Relaxed point defects in Be3WN4 (Pmn21)

Each is one defect in a periodic cell, named by the atoms that it adds and removes. Nearby atoms may have rearranged, and its site needn't be the most stable one. Unless it was free, the lattice is the bulk crystal's, which may come from another functional.

One interstitial H atom (Be48HN64W16, charge -1), loosely relaxed in HSE06:
129
Lattice="-5.9182 0 9.3632 5.9182 0 9.3632 -5.9182 10.2212 0" pbc="T T T"
N -1.427 1.714 1.739
N -2.974 4.178 1.732
N -4.509 6.837 1.739
N -5.927 9.363 1.82
Be 0.001 0.929 2.337
Be -1.519 3.356 2.328
W -2.972 5.95 2.304
Be -4.434 8.474 2.33
N -1.494 3.391 4.044
N -0.003 0.904 4.086
N -4.36 3.374 4.087
N -5.921 6.037 4.096
N -7.46 8.476 4.092
N -4.389 8.476 4.087
N -2.949 0.847 4.159
N -2.982 5.956 4.157
W 0.109 4.326 4.431
Be 1.475 1.673 4.707
Be -1.434 1.773 4.659
Be -2.909 4.165 4.664
Be -4.459 6.839 4.676
Be -1.507 6.872 4.698
Be -2.967 9.28 4.684
W -5.924 9.362 4.651
N -4.487 1.734 6.427
N -1.405 1.742 6.412
N -2.936 4.172 6.417
N 0.063 4.304 6.353
N -7.334 6.848 6.445
N -4.5 6.843 6.433
N -8.872 9.296 6.434
N -2.965 9.277 6.445
N 1.427 1.704 6.454
N -5.902 4.268 6.508
N -1.445 6.854 6.455
N -5.921 9.377 6.51
Be -1.416 3.411 6.921
W 2.965 0.83 6.998
W -2.942 0.855 6.976
Be 0.001 0.932 7.022
Be -4.404 3.373 7.019
Be 1.47 3.391 6.951
W -2.965 5.943 6.988
Be -5.917 6.05 7.034
Be 0.003 6.009 6.959
Be -7.41 8.483 7.02
Be -4.431 8.476 7.02
Be -1.498 8.477 7.031
N -1.511 3.379 8.735
N 1.527 3.371 8.745
N -2.95 0.837 8.83
N -5.916 0.923 8.774
N -0.001 0.925 8.774
N -7.454 3.361 8.764
N -4.374 3.361 8.772
N -8.885 5.944 8.816
N -2.975 5.933 8.843
N -5.927 6.04 8.784
N -0.009 6.03 8.757
N -10.303 8.482 8.77
N -7.457 8.484 8.772
N -4.387 8.479 8.774
N -1.54 8.471 8.786
N 2.958 0.826 8.854
Be -1.462 1.74 9.345
Be 1.467 1.736 9.347
Be 2.956 4.164 9.337
W -5.918 4.255 9.331
W 0.006 4.265 9.33
Be 1.462 6.835 9.337
W -5.922 9.373 9.331
W -0.004 9.369 9.33
Be -4.443 1.729 9.356
Be 4.452 1.729 9.355
Be -2.95 4.16 9.355
Be -7.393 6.839 9.351
Be -4.457 6.837 9.369
Be -1.492 6.821 9.375
Be -8.88 9.279 9.356
Be -2.963 9.269 9.369
N -4.488 1.705 11.105
N -1.423 1.728 11.104
N 1.423 1.735 11.106
N -2.936 4.15 11.11
N -1.475 6.807 11.135
N -7.366 6.857 11.102
N -4.503 6.868 11.113
N -8.886 9.285 11.107
N -2.963 9.282 11.118
N -5.975 4.222 11.166
N 0.002 4.263 11.192
N -5.925 9.384 11.187
W -2.955 0.831 11.68
W 2.956 0.837 11.668
Be 0 0.941 11.698
Be -4.361 3.35 11.748
Be -1.475 3.365 11.697
Be 1.491 3.375 11.693
W -3.019 5.911 11.737
Be -0.03 6.04 11.703
Be -1.511 8.45 11.7
Be -7.425 8.486 11.703
Be -4.429 8.49 11.703
Be -5.918 6.135 11.757
H -4.657 4.985 12.6
N -2.946 0.794 13.535
N 0.011 0.932 13.456
N -4.291 3.202 13.494
N -1.495 3.352 13.454
N -6.013 6.206 13.497
N -7.475 8.513 13.455
N -4.378 8.518 13.455
N -2.938 5.957 13.596
Be -1.458 1.72 14.044
Be 1.48 1.738 14.034
W 0.023 4.262 14.015
Be -2.956 9.289 14.044
W -5.928 9.381 14.015
Be -2.936 4.082 14.06
Be -1.465 6.838 14.052
Be -4.5 6.891 14.052
N -1.418 1.727 15.795
N -2.936 4.159 15.798
N -4.495 6.866 15.797
N -5.924 9.384 15.872
W -2.962 5.946 16.321
Be 0.005 0.939 16.385
Be -1.483 3.364 16.382
Be -4.427 8.489 16.38
